Relaxed structures from a DFT study of an N dangling bond (backed by three Ga) near the interface of SiO2 on the polar faces of Al0.25Ga0.75N

They can include metastable forms and reference structures, such as a clean host or a free molecule. Learned potentials proposed many of the starting structures, and made any amorphous part.

A periodic cell (Al20Ga59H5N75O73Si33, charge -1), relaxed in HSE06:
265
Lattice="11.4786 0 0 -0.4415 11.4701 0 0.8757 -0.6175 24.9292" pbc="T T T"
N 8.483 7.178 0.497
N 2.285 8.836 0.461
N 4.609 11.051 0.599
N 9.389 4.158 0.697
N 3.28 5.715 0.719
N 0.15 6.443 0.719
N 5.409 7.928 0.697
N 6.229 4.896 0.755
N 1.847 0.4 0.891
N 10.355 1.136 0.946
N 7.215 1.898 0.872
N 1.01 3.388 0.859
N 10.741 9.559 0.853
N 7.765 10.318 0.851
N 4.108 2.678 1.197
Ga 10.28 7.708 1.236
Ga 4.08 9.299 1.225
Ga 3.734 0.885 1.289
Ga 11.144 4.692 1.346
Ga 8.008 5.402 1.253
Ga 1.916 7.022 1.272
Ga 7.201 8.508 1.308
Al 1.038 10.061 1.297
Ga 6.769 0.088 1.355
Ga 8.989 2.393 1.412
Ga 2.798 3.937 1.405
Al 5 6.16 1.378
Al 9.47 10.854 1.434
Al 0.58 1.654 1.474
Ga 5.853 3.152 1.473
N 8.019 5.456 3.244
N 10.254 7.718 3.216
N 4.089 9.21 3.227
N 1.074 9.971 3.213
N 6.755 0.083 3.307
N 3.695 0.792 3.314
N 0.608 1.643 3.337
N 11.139 4.694 3.291
N 4.986 6.214 3.281
N 1.95 7.02 3.26
N 7.14 8.481 3.258
N 9.424 10.791 3.311
N 8.961 2.403 3.355
N 5.935 3.214 3.426
N 2.747 4.035 3.382
Ga 4.099 2.653 3.783
Ga 1.932 0.319 3.875
Ga 10.305 1.124 3.917
Ga 1.009 3.445 3.942
Ga 9.366 4.211 3.917
Al 6.303 4.97 3.913
Al 3.236 5.751 3.907
Ga 0.148 6.479 3.865
Ga 8.493 7.22 3.885
Al 5.403 7.978 3.858
Al 2.365 8.757 3.879
Ga 10.76 9.496 3.854
Ga 7.637 10.272 3.903
Ga 4.553 11.007 3.916
Ga 7.19 1.875 3.96
N 1.906 0.335 5.831
N 4.09 2.648 5.821
N 6.303 4.979 5.816
N 3.213 5.764 5.818
N 0.165 6.451 5.848
N 8.498 7.244 5.842
N 5.394 8.024 5.775
N 2.381 8.736 5.813
N 10.748 9.508 5.808
N 10.29 1.111 5.857
N 7.171 1.833 5.903
N 0.966 3.445 5.879
N 9.416 4.216 5.869
N 7.599 10.303 5.865
N 4.58 10.999 5.89
Ga 3.683 0.857 6.427
Ga 0.587 1.625 6.445
Ga 8.954 2.398 6.439
Ga 5.856 3.181 6.441
Ga 2.771 3.946 6.409
Al 11.159 4.695 6.44
Al 1.906 6.979 6.414
Ga 10.276 7.736 6.437
Al 4.122 9.25 6.437
Ga 1.031 10.027 6.434
Ga 9.402 10.782 6.422
Al 6.743 0.084 6.466
Ga 8.052 5.461 6.503
Ga 4.989 6.246 6.49
Ga 7.151 8.504 6.48
N 11.156 4.669 8.328
N 1.905 6.96 8.326
N 6.735 0.105 8.365
N 3.648 0.885 8.41
N 0.613 1.583 8.394
N 8.95 2.388 8.363
N 5.838 3.227 8.42
N 2.79 3.916 8.367
N 10.242 7.76 8.386
N 4.153 9.222 8.356
N 1.033 10.083 8.412
N 9.401 10.771 8.362
N 8.009 5.44 8.461
N 5.038 6.244 8.493
N 7.107 8.478 8.451
Ga 10.277 1.104 8.943
Al 4.095 2.677 8.914
Ga 0.089 6.462 8.917
Ga 2.362 8.757 8.896
Al 1.921 0.374 8.975
Ga 7.178 1.911 8.995
Ga 1.013 3.395 9.002
Ga 9.389 4.165 9.001
Ga 3.256 5.676 9.011
Ga 10.724 9.529 9.02
Ga 7.624 10.28 8.979
Ga 4.537 11.034 8.987
Al 6.295 4.945 9.119
Ga 8.481 7.232 9.088
Al 5.399 8.003 9.141
N 10.269 1.117 10.849
N 4.063 2.712 10.767
N 0.127 6.492 10.842
N 1.937 0.382 10.933
N 7.233 1.91 10.947
N 9.411 4.106 10.916
N 2.326 8.699 10.851
N 7.654 10.291 10.898
N 0.972 3.313 10.953
N 3.18 5.722 11.007
N 8.504 7.236 11.031
N 10.755 9.569 11.018
N 4.502 11.012 10.984
N 6.293 4.926 11.089
N 5.321 8.075 11.131
Al 1.849 6.952 11.15
Ga 3.744 0.964 11.374
Ga 1.085 10.047 11.391
Ga 6.758 0.116 11.499
Al 0.515 1.55 11.508
Al 8.995 2.369 11.524
Ga 11.176 4.674 11.496
Ga 9.387 10.838 11.505
Ga 5.804 3.077 11.574
Ga 2.725 3.886 11.637
Ga 8.14 5.403 11.659
Ga 10.296 7.731 11.712
Ga 7.193 8.541 11.667
Al 3.925 9.327 11.679
Ga 4.954 6.216 11.788
O 11.709 0.976 13.131
O 5.149 2.063 13.054
O 9.301 2.147 13.218
H 2.783 3.767 13.162
O 11.385 5.154 13.23
H 10.521 7.864 13.227
O 2.869 9.637 13.161
O 6.912 -0.099 13.267
O 8.705 5.27 13.373
O 7.54 8.919 13.431
O 4.98 6.084 13.62
O 9.081 11.058 13.671
Si 10.297 1.099 13.912
Si 7.506 10.414 14.008
Si 10.096 5.244 14.177
Si 5.267 2.295 14.659
O 6.421 3.447 14.838
O 3.319 7.673 14.828
Si 3.095 9.254 14.75
Si 4.193 6.328 15.004
O 4.455 10.027 15.072
O 3.782 2.684 15.18
O 10.21 4.005 15.208
O 3.058 5.186 15.249
O 10.117 6.55 15.172
O 10.645 1.462 15.446
O 6.999 10.506 15.549
O 5.69 1.032 15.561
O 1.204 3.207 15.678
Si 2.736 3.718 15.84
O 1.9 9.57 15.811
O 7.814 5.564 15.945
Si 5.465 10.949 15.913
Si 11.112 2.941 15.984
Si 7.187 4.053 16.131
Si 8.998 6.659 16.314
O 5.14 6.491 16.351
O 8.68 8.253 16.556
O 10.94 9.675 16.684
O 8.214 2.979 16.763
O 6.024 4.219 17.25
Si 1.002 9.414 17.166
O 3.005 3.779 17.411
Si 9.498 9.389 17.392
O 5.06 10.658 17.437
O 10.696 3.036 17.558
Si 5.661 5.724 17.712
O 8.609 10.718 17.695
O 9.535 6.176 17.763
O 1.107 7.96 17.928
Si 9.154 2.947 18.093
O 1.483 10.562 18.225
O 6.986 6.26 18.531
O 4.439 5.622 18.75
Si 3.169 4.61 18.765
O 8.985 1.577 18.906
Si 8.503 5.767 18.945
O 9.913 8.903 18.882
Si 5.46 -0.412 19
Si 8.534 0.042 19.036
O 1.877 5.562 18.965
O 8.674 4.155 19.074
O 4.548 0.917 19.198
O 6.972 -0.008 19.324
Si 1.431 7.083 19.282
Si 1.74 -0.36 19.754
O 3.42 3.444 19.838
O 4.519 9.743 19.828
O 2.139 1.189 19.968
O 2.666 7.83 20.001
Si 3.615 1.872 20.14
Si 10.023 9.832 20.215
O 11.249 10.865 20.172
O 8.976 6.49 20.3
O 11.638 6.886 20.291
O 8.736 10.78 20.327
Si 3.32 9.116 20.733
O 2.198 10.274 20.794
Si 10.249 7.119 21.084
O 10.131 8.712 21.348
O 4.312 1.919 21.584
O 5.725 -0.226 22.163
O 3.65 8.652 22.253
O 10.121 6.46 22.585
Si 5.229 1.204 22.695
O 5.371 4.235 23.202
O 6.156 8.64 23.173
O 11.478 4.287 23.304
O 2.763 4.716 23.335
O 1.563 7.317 23.26
O 10.207 1.933 23.386
O 6.491 1.955 23.359
O 8.777 4.123 23.41
O 7.401 6.274 23.4
O 1.539 0.865 23.51
O 8.195 -0.574 23.57
O 4.671 6.625 23.559
O 8.755 8.331 23.566
Si 2.707 8.382 23.57
Ga 6.004 10.376 23.555
Ga 1.203 5.571 23.698
Si 8.957 6.743 23.687
O 2.032 9.872 23.674
O 10.327 10.359 23.65
O 4.113 0.696 23.823
Si 10.203 3.474 23.812
Ga 7.002 3.708 23.755
Ga 11.274 0.603 23.9
Si 4.213 5.079 23.851
Si 6.147 7.239 23.85
Si 8.855 9.855 24.014
Si 2.712 -0.048 24.07
H 8.048 1.249 24.778
H 1.912 2.74 24.766
H 11.567 9.043 24.763

A periodic cell (Al40Ga118H11N150O146Si66, charge +1), relaxed in HSE06:
531
Lattice="11.0371 11.4701 0 -11.9201 11.4701 0 0.8757 -0.6175 24.9292" pbc="T T T"
N 2.263 8.839 0.413
N -3.025 7.23 0.462
N 4.62 11.042 0.542
N -3.404 18.606 0.532
N 1.886 20.225 0.486
N -2.078 4.138 0.629
N 5.422 7.932 0.648
N 3.275 5.709 0.693
N 0.12 6.444 0.68
N -6.077 7.906 0.714
N -2.5 15.642 0.747
N 5.813 16.329 0.721
N -5.674 16.429 0.727
N 2.886 17.137 0.734
N -0.251 17.874 0.734
N 1.026 3.374 0.82
N -0.786 9.581 0.791
N 7.788 10.283 0.813
N -3.796 10.371 0.783
N -6.901 11.022 0.813
N -9.961 11.838 0.802
N 1.399 11.877 0.842
N 6.804 13.334 0.826
N -4.725 13.378 0.84
N -7.87 14.131 0.803
N -1.05 1.086 0.875
N -1.598 12.612 0.894
N 3.701 14.131 0.941
N 0.593 14.842 0.867
N -1.17 20.977 0.867
Ga -3.446 5.402 1.201
Ga -1.229 7.723 1.212
Ga 4.076 9.3 1.187
Al 0.618 21.487 1.227
Ga -2.431 2.35 1.334
Ga -0.342 4.677 1.306
Ga 1.867 7.047 1.254
Ga -4.302 8.54 1.304
Ga 7.246 8.487 1.28
Ga -7.407 9.23 1.318
Al 1.002 10.069 1.255
Ga 6.359 11.519 1.311
Ga 3.283 12.292 1.275
Ga -3.864 16.894 1.34
Ga 1.509 18.448 1.303
Ga -1.606 19.14 1.26
Al 0.644 1.603 1.396
Ga 2.745 3.973 1.433
Al 4.995 6.208 1.376
Al 9.494 10.821 1.399
Al -2.07 10.864 1.375
Ga -5.169 11.576 1.417
Ga -8.206 12.284 1.417
Al 0.113 13.11 1.444
Ga -2.94 13.867 1.418
Ga -6.05 14.657 1.359
Ga 2.358 15.403 1.433
Ga -0.734 16.151 1.401
Al 4.599 17.604 1.383
Ga 5.486 14.602 1.48
N -0.318 4.68 3.25
N -3.447 5.444 3.201
N 1.95 7.008 3.224
N -1.225 7.719 3.184
N -4.338 8.491 3.249
N 7.149 8.464 3.235
N 4.089 9.214 3.185
N 1.073 9.973 3.167
N -1.648 19.161 3.232
N 0.662 21.437 3.181
N 0.639 1.624 3.273
N 2.793 4 3.346
N 4.982 6.218 3.258
N -7.384 9.2 3.286
N -2.072 10.789 3.259
N 9.437 10.778 3.279
N 6.323 11.539 3.263
N -5.163 11.569 3.343
N -8.212 12.336 3.34
N 3.267 12.306 3.254
N 0.155 13.1 3.307
N -2.976 13.875 3.349
N 8.537 13.857 3.289
N -6.063 14.679 3.3
N -0.755 16.144 3.325
N -3.904 16.903 3.279
N 4.567 17.668 3.282
N 1.532 18.456 3.28
N 5.47 14.654 3.39
N 2.363 15.445 3.364
Ga -0.729 9.502 3.832
Ga -1.142 20.959 3.841
Ga 1.009 3.419 3.919
Ga -2.099 4.193 3.884
Al 3.238 5.753 3.899
Ga 0.138 6.474 3.85
Ga -2.984 7.215 3.871
Al -6.06 7.964 3.888
Al 5.412 7.988 3.85
Al 2.362 8.757 3.854
Ga -3.836 10.272 3.923
Ga 7.651 10.26 3.885
Ga -6.919 11.007 3.944
Ga 4.562 11.011 3.888
Ga -9.994 11.773 3.886
Ga 1.489 11.788 3.852
Ga -1.626 12.579 3.913
Ga 9.883 12.58 3.881
Ga 6.776 13.322 3.932
Ga 3.682 14.102 3.93
Ga -2.535 15.666 3.948
Al -5.635 16.432 3.903
Al 5.882 16.425 3.905
Al 2.824 17.195 3.921
Ga -0.275 17.936 3.902
Ga -3.419 18.689 3.904
Al 1.923 20.208 3.904
Ga -4.75 13.365 3.955
Ga -7.815 14.138 3.955
Ga 0.588 14.882 3.954
N 0.982 3.438 5.849
N -2.05 4.205 5.834
N 3.215 5.751 5.794
N 0.169 6.446 5.821
N -2.972 7.239 5.824
N -6.072 8.011 5.791
N 5.398 8.016 5.758
N 2.386 8.732 5.779
N -0.727 9.51 5.78
N 7.606 10.297 5.842
N -10 11.797 5.827
N 1.481 11.802 5.799
N -1.624 12.574 5.846
N 9.866 12.577 5.82
N -5.621 16.427 5.796
N 5.878 16.429 5.801
N 2.786 17.213 5.821
N -3.417 18.706 5.846
N 1.944 20.196 5.825
N -1.159 20.972 5.795
N -3.872 10.304 5.871
N -6.899 11 5.899
N 4.583 10.997 5.854
N -4.758 13.32 5.889
N 6.744 13.296 5.869
N -7.819 14.123 5.882
N 3.666 14.105 5.87
N 0.545 14.901 5.879
N -2.493 15.676 5.882
N -0.262 17.911 5.866
Ga 0.593 1.619 6.447
Ga 2.761 3.957 6.449
Al -0.313 4.689 6.426
Al 1.909 6.978 6.401
Ga -1.195 7.738 6.434
Al 4.126 9.246 6.427
Ga 1.036 10.023 6.425
Ga -2.065 10.775 6.439
Ga 9.412 10.778 6.41
Ga 8.529 13.86 6.426
Al 1.48 18.439 6.436
Ga -1.633 19.202 6.447
Ga -3.408 5.454 6.498
Ga 4.993 6.241 6.491
Ga -4.314 8.499 6.497
Ga 7.156 8.502 6.483
Al -7.35 9.239 6.457
Al 6.31 11.549 6.455
Al -5.17 11.558 6.477
Ga -8.237 12.31 6.473
Ga 3.244 12.3 6.459
Ga 0.156 13.08 6.456
Ga -2.96 13.859 6.452
Ga 5.45 14.643 6.471
Ga -6.044 14.656 6.505
Ga 2.335 15.414 6.454
Al -0.746 16.154 6.458
Ga -3.864 16.923 6.51
Ga 4.566 17.7 6.507
Ga 0.596 21.485 6.454
N -0.312 4.663 8.31
N 1.917 6.953 8.302
N 4.162 9.221 8.341
N 9.408 10.77 8.345
N 8.519 13.854 8.346
N -0.75 16.13 8.338
N 1.48 18.429 8.34
N 0.623 1.582 8.387
N 2.796 3.914 8.384
N -1.22 7.764 8.379
N 7.114 8.475 8.445
N -7.316 9.221 8.37
N 1.046 10.082 8.389
N -2.058 10.764 8.37
N -5.172 11.576 8.369
N 6.298 11.573 8.351
N 3.215 12.346 8.417
N -8.264 12.354 8.428
N 0.189 13.041 8.396
N -2.961 13.848 8.368
N 5.413 14.692 8.427
N 2.361 15.383 8.388
N -1.667 19.223 8.388
N 0.601 21.549 8.425
N -3.456 5.439 8.451
N 5.045 6.237 8.484
N -4.355 8.478 8.456
N -6.074 14.693 8.451
N -3.908 16.902 8.46
N 4.61 17.707 8.498
Ga 0.101 6.459 8.912
Ga 2.365 8.753 8.89
Ga 9.842 12.569 8.946
Al -7.82 14.146 8.95
Al 3.667 14.14 8.931
Ga -0.337 17.928 8.936
Ga 1.933 20.223 8.931
Ga 1.013 3.393 9.02
Ga -2.078 4.161 9.001
Ga 3.262 5.68 9.027
Ga -0.725 9.529 9.049
Ga -3.836 10.279 8.999
Ga 7.633 10.28 8.977
Ga -6.924 11.031 9.013
Ga 4.547 11.028 9.002
Al -9.994 11.844 8.993
Al 1.492 11.828 9.009
Ga -1.628 12.566 8.962
Ga -4.727 13.373 9.028
Ga 6.753 13.373 9.004
Ga 0.581 14.853 9.024
Ga -2.521 15.629 9.012
Ga 2.826 17.147 9.04
Ga -1.198 20.996 9.024
Ga -2.979 7.232 9.097
Al 5.404 7.999 9.141
Al -5.616 16.416 9.146
Al 5.871 16.414 9.134
Ga -3.431 18.697 9.092
Al -6.062 8.001 9.156
N 0.14 6.486 10.831
N 2.34 8.683 10.825
N 9.835 12.585 10.848
N -7.851 14.179 10.796
N 3.638 14.181 10.774
N -2.057 4.104 10.914
N -3.801 10.291 10.913
N 7.662 10.29 10.892
N -9.975 11.856 10.941
N -1.633 12.584 10.861
N 6.803 13.377 10.95
N -2.499 15.574 10.923
N -0.302 17.96 10.855
N 1.895 20.175 10.899
N 0.978 3.311 10.965
N 3.19 5.717 11.015
N -2.956 7.237 11.038
N -0.68 9.574 11.042
N -6.957 11.017 10.994
N 4.511 11.006 10.995
N 1.522 11.84 10.959
N -4.674 13.379 10.97
N 0.545 14.775 10.966
N 2.749 17.196 11.023
N -3.41 18.701 11.03
N -1.171 21.038 11.014
N -6.137 8.078 11.134
N 5.325 8.067 11.134
N -5.619 16.396 11.107
N 5.865 16.398 11.1
Al 1.857 6.947 11.161
Al 1.415 18.423 11.197
Ga -8.164 12.428 11.405
Ga 3.325 12.443 11.419
Ga 0.63 21.524 11.374
Al 0.518 1.548 11.523
Ga -0.296 4.678 11.509
Ga 1.14 10.033 11.501
Ga -2.064 10.833 11.535
Ga 9.389 10.84 11.522
Ga -5.142 11.583 11.526
Ga 6.328 11.582 11.506
Al 0.094 13.008 11.53
Al -2.906 13.836 11.541
Al 8.566 13.839 11.534
Ga -0.732 16.137 11.511
Ga -6.105 14.547 11.605
Ga 5.376 14.547 11.584
Ga 2.298 15.353 11.649
Ga 2.73 3.886 11.663
Ga -3.322 5.404 11.672
Ga -1.16 7.733 11.718
Ga -4.267 8.543 11.689
Ga 7.2 8.539 11.664
Al -7.521 9.335 11.715
Al 3.922 9.315 11.66
Ga -3.767 16.871 11.675
Ga -1.621 19.198 11.721
Ga 4.961 6.21 11.818
Ga 4.527 17.695 11.802
O 0.234 0.953 13.134
O 2.733 9.628 13.117
O -0.197 12.428 13.148
O -6.755 13.547 13.085
O 4.703 13.515 13.054
H 2.775 3.79 13.19
O -0.077 5.189 13.231
H -0.931 7.862 13.232
O -8.477 9.676 13.221
O -2.596 13.619 13.231
O 8.881 13.62 13.225
H 2.361 15.227 13.171
O -0.515 16.608 13.243
H -1.394 19.339 13.234
O -5.013 11.356 13.292
O 6.488 11.381 13.27
O -2.752 5.26 13.38
O 7.551 8.918 13.421
O -3.194 16.749 13.384
O -3.93 8.921 13.457
O 4.533 17.61 13.63
O 4.973 6.053 13.651
O -2.388 11.058 13.672
O 9.082 11.059 13.697
Si -1.608 12.565 13.929
Si 9.868 12.57 13.931
Si -3.961 10.416 14.035
Si 7.505 10.406 14.016
Si -1.362 5.265 14.19
Si -1.803 16.707 14.192
Si 3.034 9.274 14.722
Si -6.629 13.778 14.691
Si 4.828 13.772 14.662
O 3.374 7.714 14.803
Si -8.321 9.272 14.808
O 5.967 14.943 14.818
O -5.451 14.907 14.871
O 2.828 19.147 14.877
Si 4.214 6.351 15.044
O 4.355 10.147 14.953
Si 3.736 17.819 15.016
O -1.22 4.032 15.22
O -1.368 6.579 15.177
O -6.934 9.947 15.225
O 3.34 14.144 15.18
O -8.101 14.206 15.215
O -1.711 15.469 15.225
O 2.624 16.65 15.228
O -1.762 18.016 15.182
O 3.075 5.229 15.366
O -0.801 1.483 15.455
O 6.939 10.454 15.539
O -1.268 12.925 15.464
O -4.426 10.551 15.588
O -6.244 12.494 15.58
O 5.286 12.527 15.574
O 0.766 14.674 15.67
O 1.241 3.228 15.752
O 1.852 9.533 15.803
O -9.515 9.673 15.845
Si 2.296 15.189 15.827
Si 2.772 3.737 15.919
O -3.676 5.597 15.934
Si 5.415 10.951 15.864
Si -0.34 2.959 16.009
Si -5.961 10.966 15.985
Si -0.8 14.407 15.996
O -4.064 17.044 15.975
Si 6.738 15.553 16.11
Si -4.697 15.533 16.16
Si -2.491 6.684 16.318
Si -2.874 18.143 16.327
O -6.352 6.509 16.359
O 5.17 6.535 16.386
O -2.815 8.275 16.582
O 8.743 8.272 16.551
O -0.562 9.69 16.739
O 7.781 14.489 16.731
O -0.933 21.211 16.675
O -3.689 14.455 16.818
Si 0.982 9.395 17.179
O 5.583 15.707 17.238
Si 0.602 20.971 17.178
O -5.871 15.719 17.265
Si -2.007 9.399 17.441
Si 9.547 9.428 17.372
O 4.965 10.597 17.367
O 2.559 15.268 17.399
O 3.061 3.735 17.498
O -6.332 10.762 17.544
O -0.788 3.046 17.574
O 8.632 10.744 17.644
O -1.198 14.505 17.576
Si 5.701 5.754 17.736
Si 5.217 17.209 17.711
O -1.953 6.193 17.765
O -2.895 10.725 17.78
O -2.34 17.675 17.784
O 1.09 7.941 17.945
O 0.72 19.505 17.911
Si -2.341 2.971 18.076
Si -2.731 14.429 18.132
O 1.513 10.534 18.227
O -9.994 10.641 18.282
O -4.5 6.279 18.537
O 7.03 6.276 18.567
Si 2.722 16.104 18.747
Si 3.22 4.615 18.822
O 4.487 5.629 18.791
O 4.001 17.1 18.754
Si -2.985 5.781 18.945
O -1.589 8.897 18.928
Si 4.98 11.033 18.918
O 8.489 13.068 18.875
O 1.437 17.07 18.945
O -1.95 20.441 18.872
O 1.919 5.556 18.998
Si 8.067 11.525 18.97
O -2.899 13.069 18.971
Si -3.364 17.263 18.967
O -2.819 4.17 19.072
Si -6.405 11.145 19.101
Si -3.352 11.539 19.128
O 4.081 12.374 19.114
O -3.195 15.65 19.112
O 6.498 11.432 19.212
Si 1.044 18.61 19.245
Si 1.427 7.067 19.296
O -7.278 12.493 19.35
O -4.904 11.506 19.508
Si 1.314 11.116 19.736
O 4.502 9.736 19.797
Si -10.186 11.143 19.825
O 2.964 14.927 19.816
O 1.691 12.673 19.929
O 2.329 19.319 19.929
O 3.474 3.493 19.968
O 2.635 7.843 20.034
O -6.943 9.886 19.997
O 2.229 1.188 20.143
Si 3.171 13.349 20.057
Si -1.428 9.832 20.25
Si 10.013 9.901 20.205
O -0.207 10.866 20.163
O 11.225 10.965 20.222
O -2.511 6.499 20.311
O 0.158 6.833 20.304
O 8.7 10.813 20.281
Si -8.247 13.395 20.282
O -2.875 17.978 20.328
O -0.215 18.489 20.277
O -2.699 10.796 20.412
Si 3.313 9.135 20.724
Si -8.172 9.123 20.752
O -9.364 10.203 20.843
O 2.218 10.316 20.809
Si -1.229 7.117 21.08
Si -1.604 18.667 21.075
O -1.826 20.248 21.346
O -1.277 8.707 21.374
O 3.912 13.373 21.487
O -7.514 13.441 21.763
O 5.3 11.188 22.099
O -7.857 8.623 22.261
O 3.63 8.679 22.268
O -1.392 6.504 22.613
Si 4.756 12.601 22.595
O -1.639 17.995 22.574
Si -6.672 13.974 22.996
O 5.238 4.175 23.143
O 6.171 8.596 23.074
O -0.026 4.287 23.213
O 1.518 7.328 23.223
O -5.074 13.889 23.164
O 4.997 15.696 23.189
O 1.218 18.616 23.204
O -2.699 3.926 23.3
O 2.696 4.748 23.313
O -5.489 8.7 23.29
O -0.271 15.628 23.316
O 1.775 0.687 23.422
O -1.072 1.847 23.36
O -4.099 6.321 23.393
O -7.501 11.142 23.376
O 5.943 13.352 23.406
O -1.878 13.526 23.431
O 2.395 16.021 23.39
O -4.546 17.622 23.359
O 4.739 6.56 23.499
O -2.851 8.435 23.492
Si 2.637 8.415 23.534
Ga 6.052 10.338 23.481
O -1.492 10.568 23.478
O 7.811 10.783 23.498
O 0.998 12.346 23.501
O -2.856 16.04 23.52
O 8.717 8.158 23.616
O 1.913 9.876 23.649
O 10.377 10.251 23.646
O -4.141 10.931 23.551
O 4.203 18.057 23.562
Si 2.295 19.712 23.58
Si -1.24 3.392 23.736
Ga 1.105 5.602 23.652
Si -2.567 6.869 23.665
O 3.597 12.13 23.702
Ga 6.601 15.108 23.707
Ga -4.676 15.634 23.727
Ga 0.868 16.94 23.724
Si -2.857 18.003 23.669
Ga -0.017 0.476 23.818
Si 6.181 7.239 23.816
O -9.604 9.624 23.814
Ga -5.885 10.382 23.791
Ga -0.767 12.155 23.846
Si 4.108 5.129 23.861
Si -5.377 7.252 23.87
Si -2.902 9.976 23.926
Si -9.015 11.145 23.943
Si -1.603 15.024 23.891
Si 3.822 16.492 23.862
Si 8.898 9.725 23.963
Si 2.19 11.429 24.015
O -7.487 13.52 24.367
H 1.971 2.737 24.729
H 0.056 9.027 24.699
H -3.853 12.706 24.745
H 7.625 12.688 24.733
H 1.492 14.24 24.772
H -0.34 20.448 24.776
H 4.677 13.558 24.858
